Relaxed surfaces of KTaP2O8 (C2/m)

Miller indices refer to the conventional cell with roughly a = 8.4 Å, b = 5.2 Å, c = 8.0 Å, beta = 94.5°. A slab's termination, or an adsorbate's site, needn't be the most stable one. Unless it was free, the lattice is the bulk crystal's, which may come from another functional.

A (11-2) slab (8 K, 64 O, 16 P and 8 Ta atoms), relaxed in r2SCAN+rVV10 with the first 40 atoms held:
96
Lattice="9.9274 0 0 -1.0396 11.6454 0 0 0 27.3584" pbc="T T F"
O 0.909 7.454 11.826
O 5.873 7.454 11.826
O 0.394 4.71 11.955
O 5.358 4.71 11.955
P -0.497 8.11 11.981
P 4.466 8.11 11.981
K 0 0 12.18
K 4.964 0 12.18
Ta 1.962 5.823 12.18
Ta 6.926 5.823 12.18
P 4.421 3.536 12.379
P 9.385 3.536 12.379
O 3.53 6.936 12.405
O 8.494 6.936 12.405
O 3.015 4.192 12.535
O 7.979 4.192 12.535
O -0.403 9.014 13.248
O 4.561 9.014 13.248
O -0.108 2.804 13.582
O 4.855 2.804 13.582
O 2.307 0.485 13.776
O 7.271 0.485 13.776
O 1.562 5.92 14.11
O 6.526 5.92 14.11
O 3.108 10.742 14.824
O 8.071 10.742 14.824
O 2.593 7.998 14.953
O 7.557 7.998 14.953
P 1.701 11.398 14.979
P 6.665 11.398 14.979
K 2.199 3.289 15.178
K 7.162 3.289 15.178
Ta -0.803 9.111 15.178
Ta 4.161 9.111 15.178
P 1.657 6.824 15.377
P 6.62 6.824 15.377
O 0.765 10.224 15.403
O 5.729 10.224 15.403
O 0.25 7.48 15.533
O 5.214 7.48 15.533
O 0.863 1.615 7.803
O 5.824 1.617 7.801
O 1.984 5.903 7.882
O 6.936 5.902 7.884
O 0.837 10.929 8.449
O 5.801 10.93 8.44
P 1.774 0.721 8.743
P 6.739 0.72 8.738
O 3.551 4.051 8.718
O 8.512 4.055 8.711
O 3.2 1.384 8.827
O 8.163 1.386 8.82
P 2.272 4.918 8.93
P 7.233 4.918 8.93
K 1.76 8.482 8.975
K 6.715 8.482 8.978
Ta 4.723 2.533 9.191
Ta 9.684 2.537 9.189
O 1.141 3.886 9.234
O 6.106 3.882 9.239
O 1.024 1.115 10.067
O 5.989 1.11 10.063
O 2.458 5.65 10.312
O 7.419 5.651 10.312
O 4.029 8.861 10.783
O 8.992 8.864 10.786
O 4.284 2.641 11.109
O 9.241 2.651 11.099
O 7.815 0.634 16.253
O 2.843 0.686 16.255
O -0.115 3.374 16.607
O 2.111 6.095 16.581
O 7.044 6.091 16.588
O 3.714 9.223 17.048
O 8.713 9.364 17.066
O 6.05 2.132 17.352
Ta 2.541 0.653 18.131
P 0.029 3.041 18.054
Ta 7.407 0.752 18.174
O 1.389 2.143 18.187
O 4.949 11.033 18.158
K 9.299 6.46 18.278
O -0.009 11.135 18.316
O 8.864 1.926 18.424
K 4.381 6.391 18.364
P 3.896 9.934 18.44
P 8.803 10.03 18.489
O 2.544 10.706 18.615
O 4.001 1.72 18.736
P 5.385 2.502 18.722
O 7.505 10.864 18.67
O 5.183 3.927 19.008
O 0.044 4.101 19.081
O 4.213 8.947 19.477
O 9.08 9.02 19.511
O 6.365 1.66 19.623

A (001) slab (4 K, 32 O, 8 P and 4 Ta atoms), relaxed in r2SCAN+rVV10 with the first 22 atoms held:
48
Lattice="5.2391 0 0 0 8.4323 0 0 0 31.2511" pbc="T T F"
O 2.62 2.649 12.286
O 0 6.865 12.286
O 1.377 0.663 13.064
O 3.862 0.663 13.064
O 1.243 4.879 13.064
O 3.996 4.879 13.064
P 2.62 1.547 13.391
P 0 5.763 13.391
O 2.62 2.057 14.773
O 0 6.274 14.773
K 0 0.557 15.626
K 2.62 4.774 15.626
O 0 3.274 16.478
O 2.62 7.49 16.478
P 0 3.784 17.86
P 2.62 8.001 17.86
O 1.377 0.452 18.188
O 3.862 0.452 18.188
O 1.243 4.668 18.188
O 3.996 4.668 18.188
O 0 2.682 18.965
O 2.62 6.898 18.965
K 0 0.02 7.979
O 2.62 7.176 8.533
O 0 2.565 8.696
P 0 3.182 10.034
P 2.62 7.497 9.979
O 1.234 4.076 10.345
O 4.005 4.076 10.345
O 1.372 8.348 10.354
O 3.867 8.348 10.354
O 2.62 6.315 10.984
O 0 2.125 11.187
Ta 0 0.283 11.734
Ta 2.62 4.485 11.666
Ta 2.62 5.048 19.517
Ta 0 0.846 19.585
O 2.62 3.206 20.064
O 0 7.448 20.267
O 1.386 1.255 20.906
O 3.853 1.255 20.906
O 1.248 5.415 20.897
O 3.991 5.415 20.897
P 2.62 2.149 21.217
P 0 6.266 21.272
O 2.62 2.767 22.555
O 0 6.587 22.718
K 2.62 5.311 23.272

A (312) slab (6 K, 48 O, 12 P and 6 Ta atoms), relaxed in r2SCAN+rVV10 with the first 30 atoms held:
72
Lattice="8.9182 0 0 0.0515 9.5498 0 0 0 29.7292" pbc="T T F"
O 6.216 2.171 12.367
O 7.97 0.402 12.815
P 6.457 0.779 12.785
O 6.195 6.659 12.845
P 7.708 6.282 12.874
O 7.949 4.89 13.292
O 3.927 8.047 13.481
K 4.932 4.237 13.847
O 8.385 7.329 13.81
Ta 0.498 9.011 13.847
O 1.478 1.144 13.884
O 5.936 0.426 14.213
O 1.914 3.583 14.402
O 3.669 1.814 14.85
P 2.156 2.191 14.82
P 3.406 7.694 14.909
O 1.893 8.072 14.879
O 3.648 6.302 15.327
O 8.544 9.459 15.516
O 4.084 8.741 15.845
Ta 5.063 0.874 15.882
O 6.095 2.556 15.919
K 0.63 5.649 15.882
O 1.635 1.838 16.248
O 6.531 4.996 16.437
O 8.285 3.226 16.885
P 6.772 3.604 16.855
P 8.023 9.106 16.944
O 6.51 9.484 16.914
O 8.264 7.714 17.362
O 6.135 9.202 8.32
O 7.9 7.224 8.693
P 6.812 8.316 9.263
O 3.451 4.383 9.545
O 1.467 8.968 9.556
K 4.59 1.998 9.805
O 1.704 6.229 9.913
O 5.835 7.412 10.101
Ta 0.298 7.488 10.062
O 7.82 8.97 10.258
P 2.716 5.128 10.586
O 3.527 8.803 10.856
P 2.145 9.462 10.872
O 2.12 1.364 11.071
O 3.766 6.11 11.346
O 8.311 6.544 11.463
O 1.957 4.468 11.664
Ta 4.809 7.61 11.749
O 1.252 8.608 11.93
O 5.805 9.324 11.889
K 0.12 2.901 12.072
K 5.442 6.985 17.657
O 8.675 0.561 17.84
O 4.31 1.277 17.8
Ta 0.752 2.275 17.98
O 3.604 5.417 18.065
O 6.17 3.341 18.267
O 1.796 3.775 18.384
O 3.442 8.521 18.659
P 3.417 0.423 18.858
O 2.035 1.082 18.873
P 2.846 4.757 19.143
O 6.66 0.915 19.472
O 8.645 2.473 19.628
Ta 5.264 2.397 19.668
O 3.858 3.656 19.816
K 0.972 7.887 19.924
O 4.095 0.917 20.173
O 2.111 5.502 20.184
P 7.668 1.569 20.466
O 6.58 2.662 21.036
O 8.345 0.683 21.409

A (312) slab (9 K, 72 O, 18 P and 9 Ta atoms), relaxed in r2SCAN+rVV10 with the first 30 atoms held:
108
Lattice="8.9182 0 0 0.0515 9.5498 0 0 0 35.8337" pbc="T T F"
O 8.544 9.459 15.516
O 4.084 8.741 15.845
Ta 5.063 0.874 15.882
O 6.095 2.556 15.919
K 0.63 5.649 15.882
O 1.635 1.838 16.248
O 6.531 4.996 16.437
O 8.285 3.226 16.885
P 6.772 3.604 16.855
P 8.023 9.106 16.944
O 6.51 9.484 16.914
O 8.264 7.714 17.362
O 4.191 1.322 17.551
O 8.649 0.604 17.88
Ta 0.762 2.286 17.917
K 5.247 7.061 17.917
O 1.793 3.968 17.954
O 6.251 3.25 18.283
O 2.229 6.408 18.472
O 2.157 1.346 18.949
O 3.984 4.638 18.919
P 2.471 5.016 18.89
P 3.67 0.968 18.979
O 3.963 9.126 19.397
O 8.807 2.734 19.586
O 4.347 2.016 19.914
Ta 5.379 3.698 19.952
O 6.41 5.38 19.989
K 0.945 8.473 19.952
O 1.95 4.663 20.317
O 6.588 9.096 8.174
O 7.98 6.933 8.809
P 7.001 8.189 9.232
O 3.845 4.657 9.331
O 1.663 8.506 9.58
O 1.642 5.752 10.022
O 5.809 7.513 10.003
K 4.386 2.178 10.129
Ta 0.377 7.163 10.167
O 7.98 8.703 10.343
P 3.036 5.068 10.491
O 1.662 1.252 10.774
P 2.042 9.374 10.826
O 3.548 9.122 11.047
O 3.692 6.348 11.227
O 2.765 4.079 11.576
O 8.439 6.194 11.61
Ta 4.849 7.753 11.67
O 1.228 8.517 11.934
O 5.965 9.372 11.903
K 0.338 3.208 12.107
O 6.143 2.287 12.414
O 6.189 6.604 12.626
P 6.486 0.906 12.82
O 8.03 0.671 12.901
P 7.653 6.249 12.959
O 4.058 7.98 13.477
O 7.805 4.993 13.713
O 8.272 7.489 13.693
Ta 0.464 9.081 13.821
O 1.528 1.138 13.875
K 4.763 4.348 13.87
O 5.97 0.492 14.235
O 1.884 3.588 14.44
O 1.921 8.106 14.705
P 2.169 2.197 14.831
O 3.681 1.848 14.853
P 3.436 7.701 14.861
O 3.574 6.319 15.36
O 6.92 7.803 20.474
P 8.273 2.375 21.002
O 6.761 2.724 20.981
P 7.058 6.421 20.973
O 8.572 6.015 21.128
O 8.558 0.984 21.394
O 4.472 4.08 21.598
K 5.679 0.223 21.964
O 8.914 3.434 21.959
Ta 1.111 5.041 22.012
O 2.222 6.633 22.141
O 2.688 9.129 22.121
O 6.435 6.142 22.357
O 2.412 3.901 22.933
P 2.841 7.873 22.875
P 3.956 3.666 23.013
O 4.305 7.518 23.208
O 4.299 2.285 23.42
K 1.186 1.364 23.727
O 4.528 4.749 23.93
O 0.347 5.605 23.899
Ta 5.644 6.369 24.164
O 2.054 7.928 24.223
O 7.677 0.493 24.257
O 6.802 7.774 24.607
O 6.946 5 24.787
P 8.452 4.748 25.008
O 8.78 3.32 25.059
P 7.457 9.054 25.342
O 2.514 5.419 25.491
K 6.056 2.393 25.704
Ta 1.199 6.959 25.667
O 4.685 6.608 25.83
O 8.852 8.37 25.811
O 8.83 5.616 26.254
O 6.649 9.465 26.503
P 3.492 5.932 26.601
O 2.513 7.189 27.025
O 3.905 5.026 27.659

A (101) slab (4 K, 32 O, 8 P and 4 Ta atoms), relaxed in r2SCAN+rVV10:
48
Lattice="5.2391 0 0 0 11.9319 0 0 0 26.1637" pbc="T T F"
O 0 2.634 7.862
O 0 7.865 7.975
O 1.261 10.095 7.989
O 3.978 10.095 7.989
P 0 9.268 8.407
Ta 2.62 11.297 8.779
O 1.257 0.685 8.908
O 3.982 0.685 8.908
K 0 5.172 8.867
P 0 1.712 9.015
O 0 9.39 9.996
O 0 2.263 10.403
O 2.62 5.076 10.427
O 2.62 10.607 10.492
O 1.379 7.209 10.98
O 3.86 7.209 10.98
P 2.62 6.305 11.25
K 2.62 2.355 11.566
Ta 0 8.426 11.656
P 2.62 10.523 12.09
O 1.379 9.653 12.404
O 3.86 9.653 12.404
O 2.62 11.853 12.7
O 2.62 6.055 12.783
O 0 7.505 13.381
O 0 1.706 13.464
O 1.241 3.907 13.759
O 3.998 3.907 13.759
P 0 3.036 14.074
Ta 2.62 5.134 14.508
K 0 11.205 14.597
P 0 7.254 14.913
O 1.24 6.351 15.184
O 3.999 6.351 15.184
O 0 2.953 15.671
O 0 8.484 15.737
O 2.62 11.297 15.76
O 2.62 4.169 16.168
P 2.62 11.847 17.149
O 1.362 0.943 17.255
O 3.877 0.943 17.255
K 2.62 8.387 17.296
Ta 0 2.262 17.385
P 2.62 4.292 17.756
O 1.359 3.465 18.174
O 3.88 3.465 18.174
O 2.62 5.694 18.189
O 2.62 10.925 18.302

A (201) slab (6 K, 48 O, 12 P and 6 Ta atoms), relaxed in r2SCAN+rVV10 with the first 30 atoms held:
72
Lattice="9.55 0 0 -2.8741 10.0763 0 0 0 26.5242" pbc="T T F"
O 6.314 1.801 11.382
O 4.877 6.839 11.382
K 2.509 0.716 11.461
O 6.817 4.668 11.541
K 1.072 5.754 11.461
O 5.38 9.707 11.541
O 4.183 2.625 12.883
O 3.502 5.015 12.883
O 2.746 7.663 12.883
O 2.064 10.053 12.883
P 7.173 4.77 13.056
P 5.736 9.808 13.056
O 1.741 3.221 13.186
O 0.304 8.259 13.186
O 0.451 0.129 13.338
Ta 5.871 1.675 13.262
O -0.986 5.167 13.338
Ta 4.434 6.713 13.262
P 3.132 3.617 13.468
P 1.695 8.656 13.468
O 7.559 0.724 13.641
O 6.803 3.372 13.641
O 6.122 5.762 13.641
O 5.366 8.41 13.641
O 3.488 3.719 14.984
O 2.051 8.757 14.984
O 5.428 1.548 15.142
K -0.317 2.634 15.063
O 3.991 6.586 15.142
K -1.754 7.672 15.063
O -0.879 7.95 7.762
O -0.256 1.412 8.411
K 3.58 3.833 8.415
O 6.828 0.727 9.25
O 5.505 5.788 9.193
P -0.958 8.034 9.221
O 6.173 3.177 9.28
O 4.859 8.245 9.305
O -0.829 3.796 9.359
P 0.118 2.515 9.464
O 1.512 2.997 9.49
O 3.127 6.348 9.625
O -2.183 9.058 9.623
O 4.411 1.484 9.712
Ta 7.142 4.873 9.726
O -1.544 6.52 9.709
Ta 5.748 10.043 9.71
P 4.496 6.851 9.848
P 5.851 1.749 9.874
O 0.132 8.309 10.181
O -0.314 1.691 10.715
O 1.069 6.696 15.809
O 0.623 0.079 16.343
P 4.454 6.639 16.65
P 5.809 1.537 16.676
O 2.299 1.868 16.815
Ta 3.163 3.515 16.799
O 5.894 6.904 16.812
Ta 1.683 8.421 16.814
O 7.178 2.039 16.9
O 0.064 9.406 16.902
O -0.757 5.391 17.034
P 0.637 5.873 17.06
O 5.446 0.142 17.219
O 1.583 4.591 17.165
O 4.132 5.21 17.244
P 1.713 0.353 17.303
O 4.8 2.6 17.332
O 3.477 7.661 17.274
K 6.725 4.554 18.109
O 1.011 6.975 18.113
O 1.634 0.438 18.763

A (310) slab (5 K, 40 O, 10 P and 5 Ta atoms), relaxed in r2SCAN+rVV10 with the first 20 atoms held:
60
Lattice="7.8653 0 0 0.2988 8.9132 0 0 0 28.5865" pbc="T T F"
O 0.744 1.575 11.958
O 5.317 5.969 12.218
O 3.182 1.214 12.633
O 2.548 5.698 12.724
O 5.317 8.16 13.391
O 4.384 3.731 13.481
O 2.548 7.889 13.897
P 2.159 6.389 14.067
O 6.822 3.369 14.157
Ta 3.634 0.325 14.293
K 7.567 0.325 14.293
O 0.744 6.194 14.43
P 5.407 3.175 14.52
O 5.018 1.675 14.69
O 3.182 5.833 15.105
O 2.249 1.404 15.196
O 5.018 3.866 15.863
O 4.384 8.35 15.953
O 2.249 3.595 16.369
O 6.822 7.989 16.629
O 5.166 3.717 8.238
O 3.624 7.641 8.642
O 5.07 1.372 9.223
O 1.284 6.598 9.179
P 5.695 2.929 9.346
O 7.123 2.728 9.695
P 2.636 6.813 9.692
Ta 3.868 0.083 9.855
K 7.715 0.115 9.914
O 3.44 5.573 10.139
O 2.583 1.463 10.223
O 4.981 3.414 10.753
O 2.758 7.879 10.838
O 5.467 8.145 10.931
P 2.137 1.893 11.665
O 2.383 3.402 11.686
Ta 3.928 4.602 11.793
K 7.796 4.471 11.892
P 5.959 7.369 12.22
O 7.428 7.38 12.193
O 0.139 2.184 16.393
P 1.608 2.195 16.367
K 7.636 5.093 16.695
Ta 3.638 4.962 16.794
O 5.183 6.162 16.901
P 5.429 7.671 16.922
O 2.1 1.418 17.655
O 4.809 1.684 17.749
O 2.585 6.149 17.834
O 4.127 3.991 18.448
O 4.983 8.101 18.364
K 7.418 0.536 18.673
Ta 3.4 0.567 18.731
P 4.93 2.751 18.895
O 0.443 6.835 18.892
P 1.872 6.634 19.241
O 6.282 2.966 19.408
O 2.497 8.192 19.363
O 3.942 1.922 19.944
O 2.4 5.847 20.349

A (310) slab (8 K, 64 O, 16 P and 8 Ta atoms), relaxed in r2SCAN+rVV10 with the first 24 atoms held:
96
Lattice="7.8653 0 0 0.2988 8.9132 0 0 0 36.0025" pbc="T T F"
O 5.018 3.866 15.863
O 4.384 8.35 15.953
O 2.249 3.595 16.369
P 1.86 2.095 16.539
O 6.822 7.989 16.629
Ta 3.634 4.944 16.765
K 7.567 4.944 16.765
O 0.446 1.9 16.902
P 5.407 7.794 16.992
O 5.018 6.294 17.162
O 2.884 1.539 17.577
O 2.249 6.023 17.668
O 5.018 8.485 18.335
O 4.085 4.056 18.425
O 2.249 8.214 18.841
P 1.86 6.714 19.011
O 6.523 3.695 19.101
Ta 3.335 0.651 19.237
K 7.268 0.651 19.237
O 0.446 6.52 19.374
P 5.109 3.5 19.464
O 4.72 2 19.634
O 2.884 6.158 20.049
O 1.95 1.729 20.14
O 5.173 3.661 8.246
O 3.495 7.759 8.875
O 1.133 6.704 9.215
O 4.828 1.408 9.394
P 5.568 2.893 9.418
P 2.464 6.873 9.797
O 6.961 2.646 9.881
K 7.553 0.097 10.004
Ta 3.648 0.177 10.166
O 2.174 1.471 10.248
O 3.197 5.56 10.183
O 4.802 3.474 10.751
O 2.572 7.823 11.034
O 5.414 8.199 11.029
P 1.975 1.823 11.764
Ta 3.771 4.619 11.8
O 2.256 3.329 11.873
K 7.682 4.477 11.868
O 5.196 5.97 12.121
P 5.897 7.337 12.244
O 3.266 1.043 12.346
O 0.695 1.408 12.344
O 7.365 7.264 12.256
O 2.417 5.717 12.809
O 4.408 3.806 13.47
O 5.284 8.072 13.472
O 2.51 7.913 13.976
O 6.823 3.355 14.185
P 2.121 6.397 14.152
Ta 3.616 0.289 14.299
K 7.562 0.255 14.506
P 5.391 3.203 14.497
O 4.955 1.697 14.599
O 0.763 6.23 14.689
O 3.23 5.859 15.125
O 2.266 1.417 15.178
O 4.703 4.178 20.824
O 4.038 8.65 20.878
O 6.505 8.279 21.314
O 2.014 3.898 21.403
P 1.578 2.392 21.505
K 7.272 5.34 21.497
Ta 3.353 5.306 21.704
O 0.146 2.24 21.817
P 5.147 8.111 21.85
O 4.758 6.596 22.026
O 2.561 1.789 22.532
O 1.983 6.436 22.53
O 4.851 8.792 23.193
O 6.274 4.187 23.658
O 3.703 4.552 23.656
O 7.768 7.245 23.747
P 1.371 7.172 23.759
O 2.072 8.539 23.882
K 7.153 1.118 24.135
O 4.713 2.266 24.129
Ta 3.198 0.977 24.202
P 4.994 3.772 24.238
O 1.854 6.31 24.973
O 4.695 6.686 24.969
O 2.166 2.121 25.251
O 3.772 0.035 25.82
O 4.795 4.124 25.754
Ta 3.321 5.418 25.836
K 7.282 5.498 25.999
O 7.873 2.949 26.122
P 4.804 7.635 26.206
P 1.401 2.702 26.585
O 2.141 4.187 26.608
O 6.134 7.805 26.788
O 3.772 6.749 27.127
O 1.796 1.934 27.757

A (51-2) slab (8 K, 64 O, 16 P and 8 Ta atoms), relaxed in r2SCAN+rVV10 with the first 44 atoms held:
96
Lattice="9.0444 0 0 3.5453 12.6129 0 0 0 29.8643" pbc="T T F"
O 2.813 3.932 12.32
O 7.886 4.027 12.337
O 5.49 3.181 12.608
O 5.448 0.267 12.699
K 0.947 1.724 12.653
Ta 2.72 8.03 12.653
O 2.093 6.199 13.04
O 6.597 12.033 12.969
O 11.67 12.129 12.987
P 6.894 3.424 13.244
P 2.527 4.802 13.582
O 7.327 2.027 13.786
O 10.34 8.711 13.839
O 6.369 8.806 13.857
O 3.973 7.959 14.127
Ta 6.701 0.196 14.173
O 3.931 5.046 14.218
K 8.474 6.503 14.173
O 1.535 4.199 14.489
O 6.607 4.294 14.506
O 9.62 10.978 14.56
P 5.376 8.203 14.763
P 10.054 9.581 15.101
O 5.81 6.806 15.305
O 5.278 0.877 15.358
O 1.306 0.972 15.376
O 7.954 0.125 15.647
Ta 5.184 4.975 15.692
O 11.458 9.825 15.737
K 6.956 11.281 15.692
O 9.062 8.978 16.008
O 5.09 9.073 16.025
O 4.558 3.144 16.079
P 0.314 0.369 16.283
P 4.991 1.747 16.62
O 4.292 11.585 16.824
O 3.76 5.655 16.877
O 8.833 5.751 16.895
K 1.894 3.447 17.211
O 6.437 4.904 17.166
Ta 3.666 9.754 17.211
O 6.395 1.99 17.256
O 3.999 1.144 17.527
O 9.072 1.239 17.545
O 7.304 2.447 8.34
O 6.228 0.168 8.935
O 10.153 9.588 8.914
O 3.489 6.769 9.119
K 7.681 5.061 9.268
O 9.117 7.212 9.302
P 6.767 1.654 9.455
Ta 9.456 11.154 9.841
O 5.338 2.348 9.894
P 9.581 8.448 9.92
O 5.962 6.988 9.966
P 4.533 6.602 10.133
O 4.581 4.982 10.537
O 8.522 9.437 10.552
O 7.504 1.416 10.721
O 7.877 11.884 10.755
O 10.851 11.167 10.99
O 10.614 8.243 11.083
O 4.281 11.855 11.053
Ta 4.32 3.259 11.183
K 6.02 9.527 11.299
O 4.068 7.252 11.535
O 3.494 1.472 11.608
P 12.208 11.299 11.814
P 4.013 0.075 12.065
O 3.416 9.876 12.344
O 2.97 7.908 17.521
P 7.872 5.096 17.799
P 3.223 6.485 18.051
O 8.391 3.699 18.256
O 11.362 10.532 18.33
K 9.411 8.257 18.566
Ta 7.565 1.912 18.681
O 2.105 5.929 18.811
O 4.817 9.541 18.782
O 4.58 6.617 18.874
O 4.381 3.755 19.144
O 7.553 5.9 19.109
O 7.304 0.189 19.328
O 6.908 8.347 19.313
P 10.897 11.182 19.731
P 5.849 9.336 19.945
O 9.468 10.796 19.899
O 6.547 2.823 19.97
Ta 5.975 6.63 20.023
P 5.118 3.517 20.409
K 4.204 0.11 20.596
O 6.313 10.572 20.562
O 11.941 11.015 20.745
O 5.657 5.004 20.93
O 5.277 8.196 20.95
O 4.581 2.724 21.525

A (51-2) slab (12 K, 96 O, 24 P and 12 Ta atoms), relaxed in r2SCAN+rVV10 with the first 44 atoms held:
144
Lattice="9.0444 0 0 3.5453 12.6129 0 0 0 35.9409" pbc="T T F"
O 5.278 0.877 15.358
O 1.306 0.972 15.376
O 7.954 0.125 15.647
Ta 5.184 4.975 15.692
O 11.458 9.825 15.737
K 6.956 11.281 15.692
O 9.062 8.978 16.008
O 5.09 9.073 16.025
O 4.558 3.144 16.079
P 0.314 0.369 16.283
P 4.991 1.747 16.62
O 4.292 11.585 16.824
O 3.76 5.655 16.877
O 8.833 5.751 16.895
K 1.894 3.447 17.211
O 6.437 4.904 17.166
Ta 3.666 9.754 17.211
O 6.395 1.99 17.256
O 3.999 1.144 17.527
O 9.072 1.239 17.545
O 3.04 7.923 17.598
P 7.841 5.148 17.802
P 3.474 6.526 18.139
O 8.274 3.751 18.343
O 11.287 10.434 18.396
O 7.315 10.53 18.414
Ta 7.648 1.92 18.73
K 9.421 8.226 18.73
O 4.919 9.683 18.685
O 4.878 6.769 18.775
O 2.482 5.922 19.046
O 7.022 0.089 19.117
O 7.554 6.018 19.064
P 6.323 9.927 19.321
P 11.001 11.305 19.658
O 6.224 2.6 19.915
O 2.253 2.696 19.933
O 6.757 8.53 19.862
K 4.358 0.392 20.249
O 8.901 1.849 20.204
Ta 6.131 6.699 20.249
O 3.36 11.548 20.294
O 10.009 10.701 20.565
O 6.037 10.797 20.583
O 7.383 2.586 8.419
O 6.464 0.232 8.965
K 7.806 5.206 9.026
O 3.614 6.801 9.043
O 10.403 9.713 8.951
O 9.261 7.352 9.057
P 6.893 1.74 9.52
P 9.689 8.533 9.794
O 5.407 2.294 9.946
Ta 9.598 11.242 9.863
O 6.04 6.934 10.022
P 4.604 6.549 10.092
O 8.585 9.5 10.377
O 4.6 4.934 10.451
O 7.986 11.978 10.694
O 7.648 1.537 10.782
O 10.614 8.22 11.031
O 4.298 11.843 11.132
Ta 4.443 3.255 11.243
O 10.831 11.256 11.188
K 6.109 9.544 11.329
O 4.06 7.16 11.502
O 3.529 1.494 11.674
P 3.205 11.299 11.939
P 4.088 0.089 12.046
O 2.846 3.928 12.276
O 3.414 9.831 12.354
O 5.73 3.337 12.542
K 0.908 1.768 12.643
O 8.168 4.12 12.554
Ta 2.726 7.958 12.568
O 5.503 0.352 12.681
O 6.752 11.915 12.924
O 2.039 6.174 13.072
O 11.838 12.126 13.175
P 7.109 3.478 13.338
P 2.548 4.774 13.552
O 7.382 2.046 13.839
O 10.329 8.691 13.819
O 6.363 8.766 13.862
O 3.947 7.939 14.124
Ta 6.714 0.191 14.184
O 3.966 5.036 14.179
K 8.571 6.523 14.389
O 1.609 4.132 14.491
O 9.64 10.977 14.533
O 6.668 4.306 14.57
P 5.339 8.189 14.757
P 10.062 9.557 15.076
O 5.791 6.802 15.321
O 5.523 4.872 20.62
P 1.253 2.116 20.865
P 5.976 3.484 21.184
O 1.675 0.697 21.408
O 4.646 7.367 21.37
O 9.705 7.542 21.45
K 2.743 5.15 21.552
O 7.367 3.735 21.817
O 7.348 6.637 21.762
Ta 4.6 11.483 21.757
O 4.952 2.907 22.078
O 0.985 2.983 22.122
O 3.932 9.628 22.102
P 8.766 6.9 22.389
P 4.206 8.196 22.603
O 12.066 12.16 22.766
O 9.276 5.5 22.868
O 8.108 12.371 23.017
K 10.406 9.905 23.298
O 5.811 11.321 23.259
Ta 8.589 3.716 23.373
O 3.146 7.553 23.387
O 5.585 8.337 23.399
O 7.9 1.843 23.587
O 8.468 7.746 23.665
P 7.226 11.585 23.895
P 8.11 0.374 24.002
O 7.785 10.18 24.267
O 7.254 4.513 24.439
K 5.205 2.129 24.612
Ta 6.872 8.418 24.698
O 0.483 0.418 24.753
O 10.562 12.444 24.809
O 9.745 3.454 24.91
O 3.666 10.137 25.159
O 6.874 12.308 25.247
O 6.715 6.739 25.49
O 2.729 2.173 25.564
P 6.711 5.125 25.849
O 5.274 4.739 25.919
O 5.907 9.379 25.995
Ta 1.717 0.431 26.077
P 1.625 3.141 26.147
P 4.421 9.933 26.421
O 2.054 4.322 26.884
O 7.701 4.873 26.898
K 3.508 6.467 26.915
O 0.912 1.96 26.99
O 4.851 11.442 26.976
O 3.931 9.088 27.522
